Relaxed structures from a DFT study of Ru(cymene) adsorbed on Ru(10-15)

They can include metastable forms and reference structures, such as a clean host or a free molecule. Learned potentials proposed many of the starting structures, and made any amorphous part.

A slab (C10H14Ru101), relaxed in rev-vdW-DF2 with the first 50 atoms held:
125
Lattice="14.2115 0 0 -6.4626 11.9131 0 0 0 25" pbc="T T F"
Ru 7.378 0.919 6
Ru 6.086 3.301 6
Ru 4.793 5.684 6
Ru 3.501 8.067 6
Ru 2.208 10.449 6
Ru 0.273 0.148 6.134
Ru -1.02 2.53 6.134
Ru -2.312 4.913 6.134
Ru -3.605 7.296 6.134
Ru -4.897 9.678 6.134
Ru 4.793 1.058 6.803
Ru 3.501 3.441 6.803
Ru 2.208 5.824 6.803
Ru 0.916 8.206 6.803
Ru -0.377 10.589 6.803
Ru 11.899 0.287 6.937
Ru 10.607 2.67 6.937
Ru 9.314 5.053 6.937
Ru 8.022 7.435 6.937
Ru 6.729 9.818 6.937
Ru 2.208 1.198 7.607
Ru 0.916 3.581 7.607
Ru -0.377 5.963 7.607
Ru -1.669 8.346 7.607
Ru -2.962 10.729 7.607
Ru 9.314 0.427 7.741
Ru 8.022 2.81 7.741
Ru 6.729 5.192 7.741
Ru 5.437 7.575 7.741
Ru 4.144 9.957 7.741
Ru -0.377 1.338 8.411
Ru -1.669 3.72 8.411
Ru -2.962 6.103 8.411
Ru -4.254 8.485 8.411
Ru -5.547 10.868 8.411
Ru 6.729 0.567 8.544
Ru 5.437 2.949 8.544
Ru 4.144 5.332 8.544
Ru 2.852 7.714 8.544
Ru 1.559 10.097 8.544
Ru 11.25 1.477 9.214
Ru 9.957 3.86 9.214
Ru 8.665 6.242 9.214
Ru 7.372 8.625 9.214
Ru 6.08 11.008 9.214
Ru 4.144 0.706 9.348
Ru 2.852 3.089 9.348
Ru 1.559 5.471 9.348
Ru 0.267 7.854 9.348
Ru -1.026 10.237 9.348
Ru 8.663 1.615 10.011
Ru 7.371 4.01 10.013
Ru 6.085 6.389 10.01
Ru 4.797 8.767 10.011
Ru 3.503 11.144 10.013
Ru 1.575 0.85 10.119
Ru 0.271 3.231 10.126
Ru -1.018 5.612 10.127
Ru -2.305 8.002 10.12
Ru -3.598 10.383 10.116
Ru 6.081 1.755 10.795
Ru 4.782 4.142 10.804
Ru 3.494 6.523 10.797
Ru 2.201 8.901 10.805
Ru 0.906 11.288 10.794
Ru 13.178 0.987 10.95
Ru 11.883 3.369 10.922
Ru 10.598 5.74 10.948
Ru 9.296 8.126 10.948
Ru 8.002 10.51 10.95
Ru -1.692 11.418 11.646
Ru 10.636 1.043 11.716
Ru 3.478 1.885 11.651
Ru 9.256 3.583 11.705
Ru 2.177 4.263 11.65
Ru 7.994 5.89 11.725
Ru 0.884 6.649 11.653
Ru 6.708 8.262 11.75
Ru -0.401 9.034 11.653
Ru 5.418 10.64 11.729
Ru 0.919 2.009 12.322
Ru -0.407 4.406 12.321
Ru -1.697 6.824 12.325
Ru -3.004 9.169 12.334
Ru -4.295 11.547 12.334
Ru 6.666 3.625 12.487
Ru 5.384 6.005 12.475
Ru 4.092 8.39 12.475
Ru 2.796 10.761 12.486
Ru 7.949 1.231 12.568
Ru 10.014 6.987 13.103
Ru 8.709 9.348 13.095
Ru 7.438 11.726 13.108
Ru 5.476 1.433 13.244
Ru 12.561 2.19 13.153
Ru 4.179 3.823 13.24
Ru 11.248 4.557 13.154
Ru 2.893 6.193 13.235
Ru 1.607 8.565 13.242
Ru 0.312 10.956 13.244
Ru 9.825 2.275 13.76
H 8.221 5.163 14.992
C -1.14 3.253 15.106
C -1.935 4.48 15.128
H 10.43 6.537 15.147
H -0.055 3.353 15.2
H -1.392 5.419 15.266
H 6.464 11.766 15.287
C 12.473 1.982 15.37
C 10.872 4.439 15.422
H 0.157 0.932 15.494
C 11.05 1.953 15.645
C 10.281 3.146 15.725
C 13.308 0.789 15.762
C 8.631 5.591 15.92
C 10.155 5.709 15.873
H 10.628 1.023 16.041
H 8.181 6.585 16.059
H 9.309 3.114 16.222
H 13.264 0.599 16.85
H 8.309 4.965 16.768
C 10.707 6.189 17.226
H -2.422 6.369 17.187
H 10.211 7.123 17.53
H 10.512 5.427 17.998

A slab (C10H14Ru101), relaxed in rev-vdW-DF2 with the first 50 atoms held:
125
Lattice="14.2115 0 0 -6.4626 11.9131 0 0 0 25" pbc="T T F"
Ru 7.378 0.919 6
Ru 6.086 3.301 6
Ru 4.793 5.684 6
Ru 3.501 8.067 6
Ru 2.208 10.449 6
Ru 0.273 0.148 6.134
Ru -1.02 2.53 6.134
Ru -2.312 4.913 6.134
Ru -3.605 7.296 6.134
Ru -4.897 9.678 6.134
Ru 4.793 1.058 6.803
Ru 3.501 3.441 6.803
Ru 2.208 5.824 6.803
Ru 0.916 8.206 6.803
Ru -0.377 10.589 6.803
Ru 11.899 0.287 6.937
Ru 10.607 2.67 6.937
Ru 9.314 5.053 6.937
Ru 8.022 7.435 6.937
Ru 6.729 9.818 6.937
Ru 2.208 1.198 7.607
Ru 0.916 3.581 7.607
Ru -0.377 5.963 7.607
Ru -1.669 8.346 7.607
Ru -2.962 10.729 7.607
Ru 9.314 0.427 7.741
Ru 8.022 2.81 7.741
Ru 6.729 5.192 7.741
Ru 5.437 7.575 7.741
Ru 4.144 9.957 7.741
Ru -0.377 1.338 8.411
Ru -1.669 3.72 8.411
Ru -2.962 6.103 8.411
Ru -4.254 8.485 8.411
Ru -5.547 10.868 8.411
Ru 6.729 0.567 8.544
Ru 5.437 2.949 8.544
Ru 4.144 5.332 8.544
Ru 2.852 7.714 8.544
Ru 1.559 10.097 8.544
Ru 11.25 1.477 9.214
Ru 9.957 3.86 9.214
Ru 8.665 6.242 9.214
Ru 7.372 8.625 9.214
Ru 6.08 11.008 9.214
Ru 4.144 0.706 9.348
Ru 2.852 3.089 9.348
Ru 1.559 5.471 9.348
Ru 0.267 7.854 9.348
Ru -1.026 10.237 9.348
Ru 8.664 1.628 10.013
Ru 7.375 4.007 10.009
Ru 6.088 6.384 10.01
Ru 4.798 8.76 10.014
Ru 3.493 11.147 10.012
Ru 1.562 0.852 10.132
Ru 0.274 3.225 10.132
Ru -1.013 5.62 10.12
Ru -2.303 7.999 10.112
Ru -3.594 10.38 10.117
Ru 6.074 1.76 10.802
Ru 4.786 4.138 10.796
Ru 3.493 6.517 10.803
Ru 2.201 8.91 10.797
Ru 0.915 11.285 10.796
Ru 13.193 0.987 10.922
Ru 10.591 5.745 10.941
Ru 9.294 8.123 10.938
Ru 7.997 10.518 10.949
Ru 11.889 3.36 10.95
Ru -0.396 9.037 11.646
Ru -1.689 11.416 11.649
Ru 10.541 1.194 11.708
Ru 3.47 1.88 11.652
Ru 9.28 3.51 11.721
Ru 2.17 4.263 11.655
Ru 7.999 5.879 11.744
Ru 0.892 6.653 11.651
Ru 6.715 8.251 11.735
Ru 5.461 10.567 11.722
Ru -0.414 4.452 12.329
Ru -1.716 6.786 12.333
Ru -3 9.16 12.326
Ru -4.248 11.524 12.319
Ru 0.91 2.032 12.352
Ru 7.955 1.248 12.486
Ru 6.677 3.622 12.474
Ru 5.383 6.004 12.474
Ru 4.091 8.373 12.486
Ru 2.793 10.769 12.573
Ru 12.518 2.175 13.138
Ru 11.3 4.607 13.112
Ru 9.995 6.984 13.085
Ru 8.748 9.332 13.085
Ru 5.472 1.439 13.24
Ru 4.185 3.811 13.236
Ru 2.898 6.182 13.241
Ru 1.608 8.579 13.243
Ru 0.313 10.964 13.242
Ru 7.384 11.687 13.178
Ru 4.724 11.818 13.749
H 10.101 3.871 14.634
H 1.199 2.033 14.841
C 0.226 1.52 14.91
C 0.24 0.116 15.222
C -0.933 2.348 15.159
H -4.074 11.753 15.185
H 9.213 1.634 15.257
H 11.701 4.52 15.347
H -0.747 3.402 15.38
C 6.699 11.423 15.426
C 12.021 1.746 15.515
C 10.746 3.986 15.553
H -4.992 10.281 15.597
C 11.974 0.305 15.679
H 6.675 10.377 15.742
C -4.962 11.378 15.723
C 10.938 2.598 16.177
H 10.165 4.644 16.215
C 9.569 1.915 16.264
H 4.747 11.785 16.333
H 8.831 2.607 16.696
H -4.826 11.589 16.8
H 9.578 1.012 16.889
H 11.305 2.76 17.212

A slab (C10H14Ru101), relaxed in rev-vdW-DF2 with the first 50 atoms held:
125
Lattice="14.2115 0 0 -6.4626 11.9131 0 0 0 25" pbc="T T F"
Ru 7.378 0.919 6
Ru 6.086 3.301 6
Ru 4.793 5.684 6
Ru 3.501 8.067 6
Ru 2.208 10.449 6
Ru 0.273 0.148 6.134
Ru -1.02 2.53 6.134
Ru -2.312 4.913 6.134
Ru -3.605 7.296 6.134
Ru -4.897 9.678 6.134
Ru 4.793 1.058 6.803
Ru 3.501 3.441 6.803
Ru 2.208 5.824 6.803
Ru 0.916 8.206 6.803
Ru -0.377 10.589 6.803
Ru 11.899 0.287 6.937
Ru 10.607 2.67 6.937
Ru 9.314 5.053 6.937
Ru 8.022 7.435 6.937
Ru 6.729 9.818 6.937
Ru 2.208 1.198 7.607
Ru 0.916 3.581 7.607
Ru -0.377 5.963 7.607
Ru -1.669 8.346 7.607
Ru -2.962 10.729 7.607
Ru 9.314 0.427 7.741
Ru 8.022 2.81 7.741
Ru 6.729 5.192 7.741
Ru 5.437 7.575 7.741
Ru 4.144 9.957 7.741
Ru -0.377 1.338 8.411
Ru -1.669 3.72 8.411
Ru -2.962 6.103 8.411
Ru -4.254 8.485 8.411
Ru -5.547 10.868 8.411
Ru 6.729 0.567 8.544
Ru 5.437 2.949 8.544
Ru 4.144 5.332 8.544
Ru 2.852 7.714 8.544
Ru 1.559 10.097 8.544
Ru 11.25 1.477 9.214
Ru 9.957 3.86 9.214
Ru 8.665 6.242 9.214
Ru 7.372 8.625 9.214
Ru 6.08 11.008 9.214
Ru 4.144 0.706 9.348
Ru 2.852 3.089 9.348
Ru 1.559 5.471 9.348
Ru 0.267 7.854 9.348
Ru -1.026 10.237 9.348
Ru 8.665 1.627 10.015
Ru 7.376 4.007 10.009
Ru 6.089 6.385 10.01
Ru 4.795 8.762 10.013
Ru 3.493 11.145 10.011
Ru 1.56 0.848 10.127
Ru 0.274 3.23 10.13
Ru -1.013 5.618 10.119
Ru -2.304 8 10.115
Ru -3.595 10.381 10.118
Ru 6.074 1.76 10.803
Ru 4.787 4.14 10.796
Ru 3.493 6.518 10.805
Ru 2.199 8.906 10.793
Ru 0.913 11.286 10.796
Ru 13.171 0.993 10.925
Ru 10.588 5.747 10.941
Ru 9.296 8.126 10.949
Ru 8.009 10.519 10.945
Ru 11.891 3.355 10.961
Ru -0.398 9.037 11.645
Ru -1.691 11.416 11.65
Ru 10.552 1.201 11.707
Ru 3.468 1.88 11.651
Ru 9.286 3.51 11.721
Ru 2.176 4.265 11.654
Ru 8 5.878 11.747
Ru 0.89 6.65 11.654
Ru 6.711 8.258 11.729
Ru 5.463 10.573 11.715
Ru 0.881 2.025 12.326
Ru -0.401 4.435 12.329
Ru -1.712 6.788 12.33
Ru -3 9.164 12.331
Ru -4.247 11.541 12.319
Ru 7.959 1.243 12.487
Ru 6.675 3.622 12.475
Ru 5.385 6.008 12.474
Ru 4.089 8.377 12.484
Ru 2.784 10.767 12.571
Ru 11.306 4.615 13.106
Ru 10.003 6.965 13.09
Ru 8.732 9.344 13.105
Ru 7.393 11.707 13.148
Ru 5.472 1.44 13.24
Ru 12.529 2.161 13.185
Ru 4.185 3.81 13.235
Ru 2.899 6.182 13.242
Ru 1.606 8.575 13.243
Ru 0.308 10.963 13.244
Ru 4.656 11.811 13.769
H 9.856 3.475 14.693
C 0.179 0.839 15.101
H -2.045 4.694 15.126
H 1.257 1.014 15.172
C -0.696 2.007 15.194
H 8.058 9.34 15.175
C 7.43 11.433 15.333
H -0.204 2.968 15.352
H -4.812 10.534 15.486
C 12.138 1.859 15.552
C 6.009 11.29 15.563
H 9.388 2.083 15.67
C 9.889 3.061 15.725
C 8.346 10.297 15.699
C 11.631 0.511 15.766
H 5.645 10.303 15.867
C 11.334 2.974 16.222
C -2.223 4.35 16.178
H 10.709 0.389 16.343
H 9.292 3.726 16.368
H -1.238 4.378 16.666
H 11.344 5.101 16.656
H 8.267 10.035 16.77
H 11.291 2.673 17.29

A slab (C10H14Ru101), relaxed in rev-vdW-DF2 with the first 50 atoms held:
125
Lattice="14.2115 0 0 -6.4626 11.9131 0 0 0 25" pbc="T T F"
Ru 7.378 0.919 6
Ru 6.086 3.301 6
Ru 4.793 5.684 6
Ru 3.501 8.067 6
Ru 2.208 10.449 6
Ru 0.273 0.148 6.134
Ru -1.02 2.53 6.134
Ru -2.312 4.913 6.134
Ru -3.605 7.296 6.134
Ru -4.897 9.678 6.134
Ru 4.793 1.058 6.803
Ru 3.501 3.441 6.803
Ru 2.208 5.824 6.803
Ru 0.916 8.206 6.803
Ru -0.377 10.589 6.803
Ru 11.899 0.287 6.937
Ru 10.607 2.67 6.937
Ru 9.314 5.053 6.937
Ru 8.022 7.435 6.937
Ru 6.729 9.818 6.937
Ru 2.208 1.198 7.607
Ru 0.916 3.581 7.607
Ru -0.377 5.963 7.607
Ru -1.669 8.346 7.607
Ru -2.962 10.729 7.607
Ru 9.314 0.427 7.741
Ru 8.022 2.81 7.741
Ru 6.729 5.192 7.741
Ru 5.437 7.575 7.741
Ru 4.144 9.957 7.741
Ru -0.377 1.338 8.411
Ru -1.669 3.72 8.411
Ru -2.962 6.103 8.411
Ru -4.254 8.485 8.411
Ru -5.547 10.868 8.411
Ru 6.729 0.567 8.544
Ru 5.437 2.949 8.544
Ru 4.144 5.332 8.544
Ru 2.852 7.714 8.544
Ru 1.559 10.097 8.544
Ru 11.25 1.477 9.214
Ru 9.957 3.86 9.214
Ru 8.665 6.242 9.214
Ru 7.372 8.625 9.214
Ru 6.08 11.008 9.214
Ru 4.144 0.706 9.348
Ru 2.852 3.089 9.348
Ru 1.559 5.471 9.348
Ru 0.267 7.854 9.348
Ru -1.026 10.237 9.348
Ru 8.662 1.618 10.012
Ru 7.373 4.012 10.015
Ru 6.086 6.388 10.01
Ru 4.795 8.764 10.009
Ru 3.504 11.142 10.012
Ru 1.574 0.85 10.12
Ru 0.269 3.234 10.132
Ru -1.017 5.608 10.131
Ru -2.305 8.005 10.117
Ru -3.597 10.385 10.112
Ru 6.084 1.755 10.797
Ru 4.781 4.142 10.803
Ru 3.493 6.522 10.796
Ru 2.201 8.901 10.802
Ru 0.91 11.293 10.796
Ru 13.177 0.986 10.949
Ru 11.898 3.373 10.922
Ru 9.292 8.127 10.937
Ru 8.007 10.512 10.941
Ru 10.593 5.732 10.951
Ru 3.477 1.887 11.65
Ru -1.689 11.421 11.646
Ru 10.622 1.038 11.709
Ru 9.252 3.583 11.72
Ru 2.171 4.262 11.653
Ru 7.993 5.895 11.737
Ru 0.882 6.651 11.654
Ru 6.705 8.265 11.744
Ru -0.399 9.039 11.65
Ru 5.417 10.63 11.72
Ru 0.918 1.997 12.33
Ru -1.707 6.839 12.319
Ru -3.006 9.172 12.326
Ru -4.296 11.545 12.334
Ru -0.388 4.422 12.351
Ru 6.663 3.63 12.487
Ru 5.381 6.006 12.475
Ru 4.091 8.39 12.474
Ru 2.798 10.755 12.486
Ru 7.964 1.236 12.573
Ru 12.523 2.16 13.135
Ru 10.006 7.01 13.084
Ru 8.718 9.338 13.085
Ru 7.439 11.726 13.112
Ru 5.482 1.433 13.242
Ru 4.176 3.822 13.24
Ru 11.239 4.583 13.183
Ru 2.893 6.193 13.236
Ru 1.607 8.567 13.241
Ru 0.315 10.962 13.242
Ru 9.894 2.284 13.749
H 6.178 11.135 14.644
H -0.25 4.695 14.846
C -1.207 4.152 14.914
C -1.134 2.727 15.153
C -2.38 4.918 15.231
H -1.456 6.877 15.204
H 14.056 0.224 15.341
H 3.819 11.603 15.278
H -0.145 2.317 15.374
C 10.625 4.157 15.427
C 11.896 1.991 15.515
H -3.195 6.896 15.595
C 6.63 11.622 15.557
C 10.655 2.727 15.679
H 9.728 4.699 15.737
C -2.256 6.332 15.732
C 12.032 0.623 16.182
H 6.875 10.781 16.223
H 9.879 2.317 16.333
C 4.256 11.753 16.281
H 4.443 10.759 16.714
H -2.019 6.333 16.812
H 9.969 0.336 16.912
H 12.373 0.849 17.214
